Relaxed structures from a DFT study of one added water molecule (whole or as two hydroxyls) in amorphous In-Ga-Zn oxide (In:Ga:Zn = 1:1:4)

They can include metastable forms and reference structures, such as a clean host or a free molecule. Learned potentials proposed many of the starting structures, and made any amorphous part.

A periodic cell (Ga12H2In12O85Zn48), relaxed in HSE06:
159
Lattice="12.5209 0 0 0 12.5209 0 0 0 12.5209" pbc="T T T"
Ga 7.548 7.624 0.225
Zn 11.915 8.143 0.193
O 8.788 8.954 0.158
Zn 7.837 10.588 0.231
Zn 11.105 2.153 0.254
O 3.103 3.661 0.458
In 9.82 5.298 0.565
O 5.921 8.407 0.606
O 5.207 0.699 0.681
O 8.436 3.717 0.86
Ga 3.874 1.924 1.064
O 0.397 2.807 1.12
In 2.177 9.454 1.116
In 1.062 0.619 1.402
O 8.126 6.367 1.424
In 6.433 4.41 1.738
O 1.292 5.453 1.764
Zn 3.147 5.054 1.886
O 11.034 11.349 1.947
O 10.379 1.821 2.017
O 12.373 8.622 1.992
O 1.958 11.288 1.987
In 9.322 12.507 1.999
Zn 6.321 0.135 2.107
O 7.585 11.153 2.068
Ga 12.497 4.25 2.236
O 4.848 5.739 2.19
In 4.958 7.78 2.312
O 10.877 5.113 2.395
O 2.77 1.419 2.521
O 5.048 2.851 2.47
O 2.895 8.066 2.481
Zn 8.892 3.017 2.708
Zn 1 7.156 2.656
O 7.856 1.171 2.934
Ga 11.347 9.856 2.906
Zn 7.936 6.571 3.346
Zn 3.177 12.02 3.282
Zn 7.811 9.759 3.387
O 0.367 0.668 3.51
O 7.59 4.534 3.478
O 6.622 8.073 3.534
O 9.719 9.497 3.649
O 5.041 0.016 3.677
Zn 11.388 1.85 3.769
O 0.192 3.375 3.847
Zn 1.963 2.502 3.903
Ga 5.002 1.858 3.999
H 3.085 7.512 4.102
Zn 10.741 6.076 4.165
O 0.146 6.664 4.329
O 12.451 10.115 4.369
H 3.154 5.965 4.502
O 9.776 2.43 4.654
O 2.502 4.479 4.663
Ga 0.566 11.803 4.705
Zn 8.254 1.258 4.818
O 3.401 6.885 4.79
O 9.137 7.007 4.784
O 4.528 9.688 4.977
O 2.397 11.776 5.142
O 3.577 2.145 5.231
O 6.401 2.18 5.198
Zn 6.795 4.149 5.18
O 7.268 10.343 5.213
Zn 5.546 11.318 5.171
Zn 0.186 8.391 5.28
Zn 6.08 8.643 5.395
Zn 9.897 8.902 5.407
In 0.537 4.694 5.483
O 10.999 5.021 5.859
Ga 3.599 3.892 6.015
O 5.175 4.881 6
Zn 3.01 9.993 6.058
O 12.149 12.418 6.145
Zn 9.825 3.533 6.245
Zn 3.201 0.575 6.447
Zn 8.383 6.398 6.46
O 11.198 8.092 6.535
O 1.647 8.689 6.464
O 8.104 0.531 6.634
O 8.073 4.492 6.566
Zn 2.488 6.958 6.62
O 5.107 0.037 6.737
Zn 8.069 11.056 6.839
Ga 6.407 1.321 6.892
O 0.623 3.117 6.915
O 6.705 7.507 6.877
O 9.915 10.407 7.08
O 0.983 5.887 7.222
Ga 5.438 6.169 7.329
Zn 0.311 1.335 7.373
Ga 11.455 11.373 7.521
In 11.309 6.223 7.568
O 3.983 7.137 7.724
O 3.225 3.931 7.786
O 3.457 10.452 7.953
O 2.164 0.725 8.068
O 9.655 2.775 8.056
O 9.29 6.684 8.142
Zn 9.528 0.896 8.15
O 6.298 2.487 8.227
Zn 0.674 8.507 8.19
O 6.69 10.568 8.159
Zn 10.143 8.69 8.281
Zn 7.808 3.693 8.354
O 0.174 10.38 8.37
Zn 5 11.504 8.509
O 11.512 0.43 8.597
In 1.262 4.205 8.628
Zn 6.863 8.641 8.574
Zn 1.868 11.336 8.623
Zn 4.908 3.713 8.775
Zn 3.733 8.714 8.846
O 6.061 5.375 8.88
O 11.697 4.789 9.059
O 11.702 7.659 9.171
O 8.68 9.008 9.539
O 8.916 12.218 9.479
Zn 8.359 6.15 9.695
O 1.995 8.466 9.656
Zn 7.776 10.753 9.809
In 10.456 3.452 9.939
O 5.388 8.522 9.873
In 2.828 1.438 10.037
O 8.535 4.249 10.149
O 4.372 12.511 10.113
O 0.975 2.498 10.16
O 3.945 3.157 10.328
Zn 12.38 0.56 10.423
Zn 5.577 6.633 10.45
Zn 11.943 6.183 10.511
O 1.431 11.668 10.515
O 1.268 5.357 10.633
Zn 0.784 9.729 10.661
Ga 8.924 0.635 11.03
O 10.432 1.681 10.951
Zn 2.299 7.053 10.995
Zn 9.837 8.66 11.086
O 7.369 1.512 11.211
O 7.378 6.752 11.156
O 3.962 6.127 11.336
O 6.595 10.981 11.341
Zn 5.848 0.35 11.392
O 11.49 9.717 11.491
Zn 7.528 3.361 11.615
Zn 5.276 9.508 11.596
Ga 4.235 4.361 11.661
Zn 3.095 11.775 11.691
In 1.054 3.725 11.908
O 11.263 4.104 11.927
O 10.686 6.866 11.879
O 1.283 8.257 12.206
O 2.641 1.073 12.295
O 5.909 4.137 12.292
O 3.62 10.108 12.314
O 12.205 0.399 12.397
O 9.262 12.031 12.449
Zn 11.148 11.283 12.5
